Relaxed structures: amorphous Sr0.6Y0.4O1.2 on GaN

The learned potential PET-MAD made the insulator by melting and quenching. DFT then relaxed each cell, the stacks only partly.

A cell of the glass alone (54 O, 27 Sr and 18 Y atoms), relaxed in r2SCAN:
99
Lattice="12.0022 -0.0933 -0.0924 -0.0933 12.1962 0.2074 -0.0924 0.2074 12.5208" pbc="T T T"
Sr 6.117 5.207 0.047
Y 7.446 2.06 0.167
O 9.247 3.665 0.289
O 8.989 0.626 0.932
O 4.129 6.416 0.947
Sr 3.135 2.137 1.063
O 1.474 9.703 1.056
O 10.241 6.397 1.165
Y 8.462 7.833 1.325
O 5.706 1.933 1.534
O 7.485 9.954 1.58
Sr 5.616 11.502 1.653
O 1.726 4.135 1.82
O 11.498 1.621 1.999
Y 0.302 5.833 2.009
O 7.488 5.922 2.015
Y 9.198 4.631 2.201
Sr 0.554 11.775 2.284
Y 2.692 8.938 2.868
Y 9.711 1.131 3.097
Sr 3.43 5.478 3.067
O 2.208 1.142 3.2
O 11.135 4.518 3.318
O 1.235 7.274 3.264
O 8.393 2.971 3.449
O 4.22 10.582 3.401
Y 0.734 2.903 3.474
O 8.997 8.3 3.495
Y 6.278 2.287 3.577
Y 8.304 10.358 3.606
O 7.536 0.264 3.692
O 10.336 11.156 3.721
O 5.318 4.168 3.913
Sr 11.429 8.674 3.879
O 4.138 7.55 3.996
Sr 6.526 6.151 4.135
O 1.468 10.351 4.158
Y 3.071 11.934 4.763
O 11.24 1.732 4.867
O 2.016 4.087 4.991
Sr 5.147 9.25 5.108
O 4.947 1.377 5.342
Sr 9.831 3.899 5.511
O 7.4 9.913 5.627
O 8.21 5.699 5.735
Sr 11.676 11.567 5.821
Sr 4.222 3.741 6.018
Sr 1.027 6.213 6.014
O 11.256 7.763 6.007
Sr 8.91 7.936 6.094
Sr 6.722 12.207 6.158
O 2.082 0.102 6.476
Sr 1.166 2.456 6.662
O 4.441 10.843 6.662
O 11.731 4.314 7.117
Y 4.019 0.629 7.599
O 5.261 5.154 7.601
O 10.785 10.495 7.828
O 8.853 3.139 7.927
O 1.949 7.738 7.86
Sr 7.555 5.327 7.97
O 3.265 2.589 8.061
Sr 6.52 9.832 8.161
Sr 11.644 8.168 8.337
Sr 2.545 10.04 8.288
O 6.097 0.269 8.392
O 7.702 7.794 8.384
Sr 4.186 7.067 8.539
O -0.031 1.469 8.656
Y 10.848 3.243 8.685
Sr 7.814 1.57 9.471
O 4.576 9.377 9.534
Y 11.203 11.644 9.511
Sr 4.805 3.856 9.701
O 3.218 12.082 9.865
Sr 1.943 1.993 10.152
O 10.269 7.134 10.239
Y 8.384 8.295 10.445
O 0.67 10.217 10.364
O 7.299 10.258 10.45
O 9.745 0.322 10.574
O 4.489 6.113 10.611
Y 5.283 11.377 10.569
O 11.404 3.758 10.681
O 6.863 3.357 10.878
O 3.302 3.322 11.482
Y 10.495 5.479 11.617
O 6.697 0.423 11.673
Y 2.151 11.067 11.829
Sr 4.888 8.273 11.858
Sr 2.541 5.502 11.952
O 7.214 7.409 11.967
Sr 11.714 8.583 12.039
O 9.478 9.334 12.23
Y 8.398 11.272 12.232
O 1.386 0.719 12.266
Sr 10.865 1.942 12.256
O 0.385 6.392 12.353
O 4.237 10.682 12.383

A cell of the glass alone (54 O, 27 Sr and 18 Y atoms), relaxed in r2SCAN:
99
Lattice="12.1463 0.1415 -0.1867 0.1415 12.4092 0.0087 -0.1867 0.0087 12.3986" pbc="T T T"
Sr 8.783 8.525 -0.004
Sr 5.198 5.662 0.072
Y 12.057 6.457 0.241
O 3.076 6.933 0.164
O 4.231 10.691 0.292
Sr 8.628 5.171 0.397
O 7.019 7.11 0.946
Y 2.91 0.044 0.971
Y 2.569 3.92 1.054
O 1.306 11.191 1.187
O 0.707 8.26 1.287
O 10.129 6.89 1.398
Sr 5.49 8.997 1.444
Sr 11.779 0.892 1.469
Y 6.204 1.564 1.514
O 10.691 11.113 1.731
O 1.85 2.103 2.026
O 1.014 5.326 2.083
O 3.991 5.132 2.329
O 6.954 3.406 2.429
Y 2.585 7.081 2.403
O 4.457 0.677 2.506
O 7.523 0.319 2.623
Y 0.277 9.872 2.774
O 7.292 9.7 2.907
Sr 8.281 7.565 3.049
Y 9.118 11.016 3.144
O 4.151 8.353 3.208
O 10.904 2.003 3.395
Sr 11.464 7.013 3.477
Y 5.646 4.632 3.654
Sr 0.237 3.63 3.798
O 10.295 9.127 3.841
Sr 5.857 11.498 3.894
Sr 8.606 2.036 4.008
O 1.296 8.053 4.003
Sr 3.125 1.835 4.277
O 1.034 11.334 4.269
O 7.041 6.087 4.5
O 9.86 12.197 4.771
Y 11.842 0.586 5.011
O 4.63 3.555 5.201
O 11.764 5.41 5.246
Sr 5.507 7.9 5.261
Sr 2.537 9.642 5.324
O 1.068 2.167 5.506
O 6.333 0.386 5.833
O 4.901 10.139 5.892
Sr 10.672 9.887 6.19
O 8.453 2.855 6.349
Sr 1.325 6.779 6.397
Sr 8.274 5.656 6.507
O 3.681 7.112 6.469
Sr 8.926 0.371 6.936
Sr 5.882 2.381 6.953
O 0.858 9.036 6.982
O 8.314 10.534 7.043
O 11.524 12.228 7.056
Y 6.263 11.109 7.172
Sr 0.135 3.673 7.382
Sr 4.065 4.954 7.549
O 6.806 7.374 7.754
O 6.803 4.455 8.124
O 10.502 8.22 8.293
O 10.161 4.694 8.448
O 1.785 5.258 8.397
Sr 4.392 8.404 8.447
Y 8.622 3.133 8.45
O 4.226 2.78 8.944
O 9.953 1.512 9.006
O 7.085 1.566 9.039
Sr 8.26 9.16 8.969
Y 11.849 0.382 9.07
Y 0.413 8.856 9.058
O 5.756 10.338 9.119
O 0.763 2.113 9.245
Y 6.69 6.074 9.531
Y 10.375 6.466 9.66
O 2.415 8.323 9.748
O 4.533 6.199 9.869
O 0.404 10.689 10.126
Y 2.572 2.627 10.325
Y 2.249 6.237 10.372
Y 5.801 2.762 10.492
O 8.443 7.125 10.468
Sr 11.339 3.151 10.698
Sr 8.501 0.392 10.788
O 0.087 7.167 10.751
Sr 4.981 11.793 10.809
O 8.948 10.429 10.996
O 6.933 4.46 11.115
O 2.881 0.763 11.339
O 10.906 0.854 11.538
O 1.378 4.26 11.516
O 10.462 5.153 11.545
O 6.351 1.083 11.844
Sr 11.175 10.838 11.848
O 4.113 3.382 12.044
Sr 2.095 9.32 12.001

A cell of the glass alone (54 O, 27 Sr and 18 Y atoms), relaxed in r2SCAN:
99
Lattice="12.3375 -0.0088 0.0116 -0.0088 12.1944 0.2528 0.0116 0.2528 12.2607" pbc="T T T"
Sr 9.003 9.761 0.247
O 11.282 2.908 0.259
O 6.823 2.53 0.528
O 4.064 7.097 0.602
Y 7.249 0.334 0.858
O 8.457 5.474 1.135
Sr 3.797 11.501 1.052
O 10.64 8.018 1.625
O 1.53 10.197 1.556
Sr 4.444 2.257 1.843
O 6.965 7.844 2.178
O 8.295 10.932 2.25
O 11.328 0.252 2.299
Sr 2.804 8.445 2.483
O 2.799 0.696 2.576
Sr 7.443 3.843 2.556
Y 8.875 6.943 2.729
O 5.895 0.485 2.756
Sr 10.919 2.512 2.829
Sr 5.117 6.341 3.039
O 4.2 10.159 3.117
Y 0.949 11.692 3.134
O 5.225 4.002 3.176
Sr 6.554 9.751 3.538
Y 11.637 8.073 3.567
Y 9.92 10.913 3.65
O 8.675 2.45 3.992
O 10.727 6.144 4.03
O 9.525 8.758 4.186
O 11.987 10.208 4.182
O 3.023 5.452 4.301
O 7.688 5.758 4.298
Y 4.023 11.926 4.439
O 1.399 8.027 4.51
Y 7.079 1.006 4.63
Y 4.195 3.71 5.122
O 11.543 2.665 5.198
O 5.063 7.601 5.226
O 1.92 11.65 5.197
O 8.821 11.847 5.194
O 4.887 1.573 5.284
Sr 9.648 4.425 5.319
Sr 0.715 4.59 5.488
Y 2.971 7.032 5.771
O 5.847 11.214 5.786
Y 0.903 9.823 6.021
Y 6.679 6.316 6.114
Sr 9.838 7.399 6.249
O 2.512 3.125 6.341
Sr 9.863 1.282 6.392
O 5.147 4.804 6.779
Sr 1.493 1.04 6.89
O 7.379 1.511 6.875
O 11.37 5.495 6.93
O 11.58 8.741 7.01
O 2.702 8.914 7.04
Sr 8.02 10.6 7.05
O 7.435 8.179 7.131
Sr 5.176 9.256 7.108
Y 5.323 0.708 7.348
O 8.386 5.405 7.298
O 2.112 5.82 7.345
O 0.819 10.936 8.078
Sr 6.997 3.673 8.245
Y 3.122 4.097 8.256
Sr 0.329 7.06 8.286
O 9.682 11.756 8.282
O 3.417 12.051 8.299
Sr 10.343 4.685 8.796
O 6.32 11.231 8.795
O 4.86 2.359 8.949
Y 2.608 10.066 8.919
Sr 11.141 10.145 8.975
O 1.826 2.55 9.157
Sr 8.049 7.184 9.323
O 8.956 2.894 9.433
Sr 8.188 0.648 9.481
O 4.421 8.641 9.555
O 10.508 6.913 9.764
Y 3.106 0.997 10.031
O 3.17 5.148 10.347
O 6.992 5.296 10.437
O 1.431 8.481 10.504
Y 5.692 10.205 10.577
Y 3.3 7.255 10.846
Sr 5.192 3.713 11.047
O 7.397 8.892 10.995
O 3.24 10.941 10.957
O 1.093 0.555 11.256
O 11.318 10.159 11.446
Sr 1.285 3.101 11.485
O 8.871 0.251 11.7
Sr 8.793 3.908 11.7
Sr 11.522 7.719 11.742
Y 1.091 10.611 11.736
O 3.571 2.118 11.877
Sr 11.103 0.806 12.081
O 5.921 11.627 12.186
Sr 6.641 7.029 12.328

A cell of the glass alone (54 O, 27 Sr and 18 Y atoms), relaxed in r2SCAN:
99
Lattice="11.9406 -0.437 0.5878 -0.437 12.4327 -0.1091 0.5878 -0.1091 12.0728" pbc="T T T"
Sr 3.961 4.424 0.415
O 5.897 11.523 0.546
O 0.465 12.371 0.522
Sr 6.893 6.337 0.697
O 9.248 10.405 0.807
Sr 11.453 4.181 0.927
Y 1.842 10.668 0.938
O 1.598 5.558 1.31
O 9.269 5.431 1.535
O 0.124 9.316 1.536
Y 5.329 9.651 1.508
Sr 8.273 0.203 1.551
O 3.291 9.05 1.889
Sr 4.893 0.689 2.147
O 5.23 5.424 2.139
O 3.326 2.799 2.441
Sr 1.581 7.662 2.466
O 2.511 11.778 2.614
Sr 1.45 1.14 2.691
Sr 9.017 7.804 2.707
O 6.763 8.492 2.692
Sr 10.551 10.882 2.682
O 0.028 3.294 2.784
O 6.939 1.718 2.935
Y 1.912 4.266 3.006
O 5.339 10.969 3.394
Sr 5.517 3.568 3.642
Sr 4.922 7.172 3.723
O 8.873 -0.32 3.812
Sr 9.332 4.548 3.989
O 9.356 9.568 4.245
Y 7.077 10.143 4.339
Sr 3.195 10.409 4.492
O 0.266 0.689 4.734
O 8.711 6.689 4.786
O 2.63 7.701 4.871
Y 7.816 1.206 4.982
O 1.672 4.225 5.098
O 7.61 3.442 5.201
O 5.773 8.673 5.576
Y 11.668 2.449 5.685
O 4.708 2.53 5.781
O 5.344 5.836 5.78
Sr 9.678 11.493 5.83
O 10.763 4.442 5.929
Sr 10.27 8.171 5.923
Sr 0.781 6.245 6.066
O 6.842 11.619 6.231
O 9.63 1.44 6.283
Y 7.264 6.959 6.426
O 2.542 11.917 6.414
Y 1.031 0.196 6.79
Y 6.1 3.869 6.754
Y 3.961 7.488 6.802
Sr 5.097 0.492 6.984
Sr 2.852 3.535 7.011
O 0.565 2.477 7.121
O 8.314 8.856 7.122
O 11.402 10.282 7.07
Sr 9.161 3.545 7.485
Y 6.273 9.733 7.555
O 2.507 6.024 7.748
O 3.974 9.42 7.842
O 6.959 2.114 7.866
O 7.544 5.306 7.875
O 11.156 7.138 8.019
O 5.837 7.571 8.263
Sr 8.433 0.157 8.671
O 4.884 4.103 8.682
Sr 2.446 10.978 8.835
Y 10.71 9.291 8.881
O 1.2 0.668 9.126
O 4.596 0.698 9.305
Y 6.032 5.763 9.492
O 6.43 10.745 9.475
O 9.615 11.056 9.531
O 10.326 3.795 9.666
Y 10.59 6.021 9.724
O 0.357 10.026 9.721
Y 5.935 2.477 9.849
Y 12.015 2.223 9.88
Y 2.316 5.66 9.862
O 1.77 3.598 10.29
Sr 4.669 8.659 10.337
O 0.357 6.42 10.492
O 9.714 7.791 10.545
O 7.611 1.233 10.618
O 4.173 6.274 10.672
Y 5.408 12.107 10.849
Sr 2.767 1.32 10.966
O 6.81 4.427 11.082
Sr 8.203 9.725 11.058
O 3.632 10.762 11.182
Sr 11.215 11.681 11.309
Sr 8.911 3.039 11.531
O 4.99 1.745 11.824
O 10.947 1.724 11.779
O 6.462 8.228 11.845
Sr 11.614 8.187 12.046

A cell of the glass alone (54 O, 27 Sr and 18 Y atoms), relaxed in r2SCAN:
99
Lattice="11.9433 -0.1568 0.2275 -0.1568 11.8127 -0.7605 0.2275 -0.7605 12.0417" pbc="T T T"
O 7.112 11.241 -0.572
O 0.561 8.179 -0.096
Y 7.791 6.506 0.407
Y 4.503 7.585 0.426
Sr 4.44 4.022 0.51
O 9.513 7.953 0.62
Sr 3.009 10.911 0.641
Y 1.385 6.185 0.695
O 3.654 1.522 0.944
O 2.03 4.062 0.931
Y 1.461 1.964 1.192
Sr 11.192 9.804 1.241
O 5.85 5.792 1.328
O 6.384 2.577 1.547
O 9.196 5.091 1.491
Sr 7.487 9.737 1.488
Y 8.124 1.086 1.583
O 9.374 11.307 1.728
O 9.983 2.171 1.905
O 5.139 9.042 2.021
O 2.973 6.903 2.06
O 0.937 -0.054 2.207
O 0.129 6.023 2.596
Y 10.066 6.92 2.581
O 7.822 7.458 2.632
Sr 7.291 4.539 2.954
Y 5.036 1.732 3.122
O 0.578 2.566 3.195
O 3.942 -0.048 3.338
O 6.766 0.171 3.365
Sr 10.627 3.895 3.418
Sr 5.049 7.026 3.44
O 11.077 8.684 3.433
Y 10.87 0.874 3.621
Sr 2.009 4.542 3.599
Sr 1.482 8.078 3.743
Y 4.819 10.372 3.773
Sr 2.006 0.365 4.495
O 3.383 2.676 4.487
O 9.503 5.775 4.528
O 2.78 9.96 4.491
O 6.409 2.808 4.602
O 9.426 2.081 4.907
O 6.459 5.842 5.041
Sr 8.039 7.736 4.984
Y 7.487 0.978 5.321
O 3.539 6.099 5.305
O 5.669 8.8 5.318
Sr 10.624 9.964 5.407
O 11.704 0.304 5.645
O 8.406 10.956 5.584
Sr 4.771 4.03 5.846
O 0.684 4.81 5.861
Y 10.976 6.161 6.081
O 5.646 -0.101 6.236
Sr 8.022 4.145 6.161
O 0.825 7.881 6.152
Sr 1.511 2.611 6.596
Y 5.479 7.019 6.73
Y 6.662 10.296 6.719
O 9.888 7.921 6.775
Sr 2.971 9.842 6.861
Y 2.126 6.126 6.958
Sr 10.076 1.132 7.26
O 7.643 2.001 7.461
O 9.826 4.939 7.499
O 6.504 5.288 7.807
O 6.911 8.349 7.779
O 2.517 0.621 7.936
O 2.995 4.153 7.883
O 3.735 7.324 8.046
O 10.825 10.829 7.957
Sr 4.895 1.247 8.127
Y 11.517 8.584 8.211
O 5.599 11.074 8.498
O 0.262 6.545 8.621
O 11.877 2.299 8.707
Sr 8.432 6.698 8.724
O 1.372 9.835 8.724
Y 11.23 4.361 9.001
Y 0.86 0.162 9.258
Sr 4.802 5.067 9.411
Sr 7.723 2.988 9.621
O 10.187 8.328 9.913
Sr 9.201 10.704 9.886
Sr 2.272 7.773 9.991
Sr 5.972 8.947 9.979
O 5.344 2.714 10.21
Sr 2.056 3.223 10.263
O 9.391 4.918 10.423
O 0.207 4.66 10.891
Y 11.008 6.585 11.036
O 6.596 6.766 11.05
O 0.87 1.202 11.175
O 8.629 1.212 11.157
O 4.065 8.511 11.242
O 3.35 5.443 11.252
Sr 5.975 0.52 11.421
Sr 10.465 2.701 11.963

A cell of the glass alone (54 O, 27 Sr and 18 Y atoms), relaxed in r2SCAN:
99
Lattice="12.2146 0.2764 0.2039 0.2764 12.0945 -0.5731 0.2039 -0.5731 12.0473" pbc="T T T"
O 11.289 11.719 -0.071
O 5.818 5.001 0.002
O 4.573 8.216 0.038
O 7.851 8.553 -0.021
O 8.407 2.544 0.133
O 2.813 5.249 0.18
O 10.382 5.63 0.164
O 1.131 8.788 0.725
Y 0.436 0.705 0.849
Sr 3.888 0.083 0.963
Y 9.964 3.659 1.158
Y 6.126 9.45 1.2
Y 4.661 6.303 1.295
Y 3.062 3.365 1.435
Sr 12.221 7.044 1.384
Sr 6.661 3.162 1.66
O 1.22 2.483 2.05
Sr 8.506 7.111 2.073
Sr 11.504 10.502 2.051
O 1.293 11.7 2.064
O 8.367 4.713 2.245
O 4.611 10.743 2.224
O 6.055 7.459 2.391
O 4.34 1.879 2.535
Sr 2.551 9.633 2.58
O 4.098 4.816 2.837
O 10.679 8.291 2.815
O 7.202 9.76 3.148
O 10.352 2.887 3.273
O 0.643 5.551 3.289
Sr 6.226 11.913 3.803
Sr 2.511 0.943 3.934
Y 12.304 3.779 4.005
O 3.379 7.706 4.023
O 10.545 11.521 3.991
O 7.364 2.511 4.092
Y 2.599 5.625 4.267
Y 5.523 8.388 4.341
Sr 5.016 3.246 4.445
Y 8.817 4.454 4.407
Sr 9.159 9.595 4.364
O 8.734 6.618 4.588
Y 9.27 1.284 4.666
O 2.07 3.35 4.695
Sr 11.138 7.029 4.897
O 2.311 10.699 4.999
O 5.325 10.287 5.401
O 10.904 4.662 5.506
O 4.387 1.273 5.777
O 7.785 0.312 6.205
Sr 2.289 8.584 6.188
O 5.757 7.494 6.335
Y 3.858 11.684 6.28
O 10.432 1.772 6.414
O 2.454 5.978 6.395
Sr 12.248 0.049 6.481
O 8.255 4.215 6.559
O 4.832 4.287 6.61
O 8.958 8.971 6.675
O 12.144 8.286 6.822
Sr 2.706 3.05 7.022
Sr 7.952 6.669 7.005
Sr 6.522 2.615 7.105
Sr 6.816 10.005 7.246
O 1.864 0.806 7.495
Y 10.154 3.744 7.49
Y 4.376 6.209 7.462
O 11.242 11.428 7.846
Y 9.153 0.431 7.872
Y 10.624 9.376 7.874
Sr 0.826 6.292 8.092
O 4.722 11.4 8.378
O 2.816 7.985 8.63
O 9.252 2.241 8.948
O 11.354 4.934 8.914
O 8.423 11.304 8.99
O 6.714 8.596 9.219
O 6.012 2.596 9.429
O 2.482 3.238 9.431
O 8.545 5.718 9.385
O 4.592 5.688 9.538
Sr 2.451 0.77 9.842
Sr 4.452 9.417 9.803
O 10.308 8.598 9.859
Sr 6.112 0.447 10.409
Sr 7.971 3.58 10.421
Y 4.382 3.676 10.446
Y 10.359 6.371 10.395
O 0.393 6.443 10.539
Y 8.176 9.504 10.458
Sr 0.488 3.787 10.613
Sr 6.59 6.572 10.566
Sr 0.571 9.141 10.694
Sr 10.14 0.514 10.907
Sr 2.789 6.766 10.932
O 2.329 11.158 10.975
O 6.395 10.536 11.498
O 4.061 1.705 11.679
O 11.767 2.037 11.885

A periodic stack with two interfaces, and hydrogen caps where the channel is cut (120 Ga, 18 H, 120 N, 63 O, 27 Sr and 18 Y atoms), relaxed in r2SCAN:
366
Lattice="9.5674 5.5237 0 -9.5674 5.5237 0 0 0 49.5072" pbc="T T T"
Ga -6.404 5.535 0.25
Ga -0.039 5.506 0.271
Ga 6.401 5.53 0.381
N -3.164 1.874 0.622
N 3.229 1.874 0.616
N -4.838 4.53 0.625
N 1.561 4.548 0.605
N -1.678 4.647 0.641
N -8.042 4.67 0.632
N 4.748 4.65 0.648
N -3.23 7.371 0.627
N -0.026 7.374 0.591
N 3.15 7.382 0.644
N -1.608 10.044 0.647
N -0.052 1.841 0.685
Ga -0.009 1.84 2.583
Ga -3.184 1.873 2.596
Ga 3.199 1.86 2.587
Ga -4.781 4.584 2.588
Ga -1.619 4.601 2.6
Ga 1.603 4.588 2.586
Ga 4.761 4.597 2.608
Ga -3.192 7.37 2.553
Ga -0.006 7.384 2.577
Ga 3.188 7.371 2.561
Ga -1.573 10.101 2.603
Ga 1.573 10.133 2.592
N 0 0 3.237
N -4.784 2.762 3.237
N -1.595 2.762 3.237
N 1.595 2.762 3.237
N 4.784 2.762 3.237
N -6.378 5.524 3.237
N -3.189 5.524 3.237
N 0 5.524 3.237
N 3.189 5.524 3.237
N 6.378 5.524 3.237
N -1.595 8.286 3.237
N 1.595 8.286 3.237
Ga 0 0 5.194
Ga -4.784 2.762 5.194
Ga -1.595 2.762 5.194
Ga 1.595 2.762 5.194
Ga 4.784 2.762 5.194
Ga -6.378 5.524 5.194
Ga -3.189 5.524 5.194
Ga 0 5.524 5.194
Ga 3.189 5.524 5.194
Ga 6.378 5.524 5.194
Ga -1.595 8.286 5.194
Ga 1.595 8.286 5.194
N -3.189 1.841 5.835
N 0 1.841 5.835
N 3.189 1.841 5.835
N -7.973 4.603 5.835
N -4.784 4.603 5.835
N -1.595 4.603 5.835
N 1.595 4.603 5.835
N 4.784 4.603 5.835
N 7.973 4.603 5.835
N -3.189 7.365 5.835
N 0 7.365 5.835
N 3.189 7.365 5.835
Ga -3.189 1.841 7.792
Ga 0 1.841 7.792
Ga 3.189 1.841 7.792
Ga -7.973 4.603 7.792
Ga -4.784 4.603 7.792
Ga -1.595 4.603 7.792
Ga 1.595 4.603 7.792
Ga 4.784 4.603 7.792
Ga 7.973 4.603 7.792
Ga -3.189 7.365 7.792
Ga 0 7.365 7.792
Ga 3.189 7.365 7.792
N 0 0 8.432
N -4.784 2.762 8.432
N -1.595 2.762 8.432
N 1.595 2.762 8.432
N 4.784 2.762 8.432
N -6.378 5.524 8.432
N -3.189 5.524 8.432
N 0 5.524 8.432
N 3.189 5.524 8.432
N 6.378 5.524 8.432
N -1.595 8.286 8.432
N 1.595 8.286 8.432
Ga 0 0 10.389
Ga -4.784 2.762 10.389
Ga -1.595 2.762 10.389
Ga 1.595 2.762 10.389
Ga 4.784 2.762 10.389
Ga -6.378 5.524 10.389
Ga -3.189 5.524 10.389
Ga 0 5.524 10.389
Ga 3.189 5.524 10.389
Ga 6.378 5.524 10.389
Ga -1.595 8.286 10.389
Ga 1.595 8.286 10.389
N -3.189 1.841 11.029
N 0 1.841 11.029
N 3.189 1.841 11.029
N -7.973 4.603 11.029
N -4.784 4.603 11.029
N -1.595 4.603 11.029
N 1.595 4.603 11.029
N 4.784 4.603 11.029
N 7.973 4.603 11.029
N -3.189 7.365 11.029
N 0 7.365 11.029
N 3.189 7.365 11.029
H -3.189 1.841 12.049
H 0 1.841 12.049
H 3.189 1.841 12.049
H -7.973 4.603 12.049
H -1.595 4.603 12.049
H 4.784 4.603 12.049
H -3.189 7.365 12.049
H 0 7.365 12.049
H 3.189 7.365 12.049
H -3.189 1.841 16.009
H 0 1.841 16.009
H 3.189 1.841 16.009
H -7.973 4.603 16.009
H -1.595 4.603 16.009
H 4.784 4.603 16.009
H -3.189 7.365 16.009
H 0 7.365 16.009
H 3.189 7.365 16.009
N -3.189 1.841 17.029
N 0 1.841 17.029
N 3.189 1.841 17.029
N -7.973 4.603 17.029
N -4.784 4.603 17.029
N -1.595 4.603 17.029
N 1.595 4.603 17.029
N 4.784 4.603 17.029
N 7.973 4.603 17.029
N -3.189 7.365 17.029
N 0 7.365 17.029
N 3.189 7.365 17.029
Ga 0 0 17.669
Ga -4.784 2.762 17.669
Ga -1.595 2.762 17.669
Ga 1.595 2.762 17.669
Ga 4.784 2.762 17.669
Ga -6.378 5.524 17.669
Ga -3.189 5.524 17.669
Ga 0 5.524 17.669
Ga 3.189 5.524 17.669
Ga 6.378 5.524 17.669
Ga -1.595 8.286 17.669
Ga 1.595 8.286 17.669
N 0 0 19.626
N -4.784 2.762 19.626
N -1.595 2.762 19.626
N 1.595 2.762 19.626
N 4.784 2.762 19.626
N -6.378 5.524 19.626
N -3.189 5.524 19.626
N 0 5.524 19.626
N 3.189 5.524 19.626
N 6.378 5.524 19.626
N -1.595 8.286 19.626
N 1.595 8.286 19.626
Ga -3.189 1.841 20.266
Ga 0 1.841 20.266
Ga 3.189 1.841 20.266
Ga -7.973 4.603 20.266
Ga -4.784 4.603 20.266
Ga -1.595 4.603 20.266
Ga 1.595 4.603 20.266
Ga 4.784 4.603 20.266
Ga 7.973 4.603 20.266
Ga -3.189 7.365 20.266
Ga 0 7.365 20.266
Ga 3.189 7.365 20.266
N -3.189 1.841 22.223
N 0 1.841 22.223
N 3.189 1.841 22.223
N -7.973 4.603 22.223
N -4.784 4.603 22.223
N -1.595 4.603 22.223
N 1.595 4.603 22.223
N 4.784 4.603 22.223
N 7.973 4.603 22.223
N -3.189 7.365 22.223
N 0 7.365 22.223
N 3.189 7.365 22.223
Ga 0 0 22.863
Ga -4.784 2.762 22.863
Ga -1.595 2.762 22.863
Ga 1.595 2.762 22.863
Ga 4.784 2.762 22.863
Ga -6.378 5.524 22.863
Ga -3.189 5.524 22.863
Ga 0 5.524 22.863
Ga 3.189 5.524 22.863
Ga 6.378 5.524 22.863
Ga -1.595 8.286 22.863
Ga 1.595 8.286 22.863
N 0 0 24.82
N -4.784 2.762 24.82
N -1.595 2.762 24.82
N 1.595 2.762 24.82
N 4.784 2.762 24.82
N -6.378 5.524 24.82
N -3.189 5.524 24.82
N 0 5.524 24.82
N 3.189 5.524 24.82
N 6.378 5.524 24.82
N -1.595 8.286 24.82
N 1.595 8.286 24.82
Ga 3.165 1.829 25.428
Ga -4.795 4.573 25.446
Ga -1.552 4.603 25.45
Ga 4.799 4.653 25.431
Ga -3.176 7.371 25.374
Ga -3.188 1.842 25.515
Ga -0.01 1.843 25.492
Ga -7.974 4.614 25.482
Ga 1.603 4.598 25.515
Ga 0.003 7.359 25.5
Ga 3.167 7.35 25.519
Ga -1.587 10.119 25.527
N -3.239 7.343 27.329
N -0.051 1.869 27.423
N -4.727 4.493 27.422
N -7.905 4.693 27.413
N -1.488 4.699 27.41
N 4.906 4.675 27.374
N -6.354 7.35 27.388
N 0.004 7.36 27.435
N -3.176 1.852 27.469
N 1.654 4.534 27.46
N 3.104 7.286 27.476
N -1.543 10.044 27.49
Ga 4.766 2.838 27.642
Ga -3.153 5.496 27.733
Ga 0.02 0.026 28.124
Ga 1.584 2.684 28.108
Ga -1.611 2.866 28.102
Ga -6.255 5.512 28.078
Ga -1.624 8.158 28.132
Ga 1.543 8.378 28.095
Ga 3.263 5.4 28.2
Ga 0.174 5.573 28.205
Ga 6.517 5.553 28.213
Ga 4.719 8.132 28.151
O -1.768 3.438 29.847
O 3.666 4.607 29.837
O -2.121 7.618 29.835
O 1.11 8.877 29.805
O -0.046 0.316 29.927
O 1.701 2.306 29.892
O -5.753 5.572 29.861
O 4.292 7.827 29.93
O 0.688 5.705 30.011
O 6.821 5.67 30.007
Sr -4.517 7.714 30.925
Y -7.705 5.791 31.025
Sr -1.196 9.501 31.056
Y 1.953 4.037 31.199
Y -1.169 1.927 31.257
Y -4.703 3.911 31.275
Y 1.825 7.549 31.311
Sr -1.457 5.59 31.352
Sr 5.081 5.97 31.52
O -3.123 2.489 32.242
O -6.696 3.888 32.165
O -3.944 5.727 32.162
O 2.692 5.804 32.408
O 3.103 2.492 32.484
O 0.036 3.545 32.456
O 0.359 0.525 32.636
O 6.241 3.627 32.603
O 0.057 7.837 32.622
O -1.734 5.849 33.933
Sr 0.702 5.583 34.045
Y 1.307 2.068 34.091
Y 4.393 3.795 34.147
Y -1.978 7.958 34.071
Sr 1.351 9.54 34.221
Sr -2.218 3.487 34.317
Y -4.731 5.91 34.254
O -6.87 5.988 34.866
O 2.325 3.895 34.986
O -3.976 7.75 35.102
O 5.274 5.385 35.248
O -0.427 2.235 35.505
O -0.784 9.01 35.56
O -4.017 4.495 35.65
Sr 7.602 5.686 36.092
O 2.241 8.327 36.216
O 0.412 5.833 36.357
Sr 3.263 6.055 36.4
Sr -6.207 4.905 37.041
Y 0.361 7.732 37.174
Sr 0.847 3.703 37.25
Sr -2.559 5.438 37.529
O 3.205 4.277 38.023
Sr -3.886 8.674 38.035
O 7.246 5.278 38.379
O -4.616 6.279 38.411
O -1.49 7.505 38.506
O -7.564 4.911 39.038
O -0.79 4.425 39.086
O 1.363 6.928 39.225
Sr -0.351 10.071 39.589
Y 3.177 4.769 40.06
Y -0.511 6.419 40.15
Sr -6.119 6.585 40.232
Sr 2.759 8.527 40.292
O 5.086 3.72 40.385
Sr 6.37 5.954 40.515
O 4.046 6.598 40.95
Sr -0.351 3.01 41.016
O 2.098 3.262 41.199
O -0.621 0.444 41.491
O -0.656 8.351 41.455
O -0.973 5.221 42.087
Sr -3.119 8.305 42.118
O -7.127 4.511 42.244
O -4.464 6.062 42.184
O -2.643 2.564 42.266
Y -2.924 4.651 42.9
Y 0.5 9.538 42.942
O 6.4 5.023 43.02
Sr 4.727 7.043 43.217
Sr 2.916 3.59 43.44
Y 7.936 6.425 43.422
Y -5.875 5.521 43.729
O -4.748 3.832 44.266
Sr -0.031 5.723 44.299
O 0.866 8.006 44.48
O -9.472 5.535 44.555
O 3.698 5.523 44.805
O -2.423 5.779 44.81
O 0.87 3.415 44.876
O -5.367 7.412 44.856
O -2.335 1.591 45.393
Sr 2.84 7.482 46.141
Y -0.186 1.865 46.294
Sr -3.192 3.703 46.268
Y -3.518 7.146 46.311
Sr -0.162 9.311 46.332
Sr 2.876 3.558 46.44
Sr 5.572 5.638 46.519
O -1.792 7.994 47.515
O 5 3.176 47.603
O 4.918 7.826 47.594
O 1.548 2.14 47.725
O -1.277 3.211 47.681
O -3.786 5.597 47.702
O 3.043 5.577 47.653
O 8.887 5.685 47.702
O 1.581 8.634 47.701
Ga -1.662 8.22 49.329
Ga 1.538 2.66 49.447
Ga -1.557 2.806 49.41
Ga 4.818 2.828 49.391
Ga 3.13 5.569 49.431
Ga 9.473 5.574 49.407
Ga 4.746 8.203 49.358
Ga 1.587 8.333 49.45
Ga -3.298 5.547 49.452
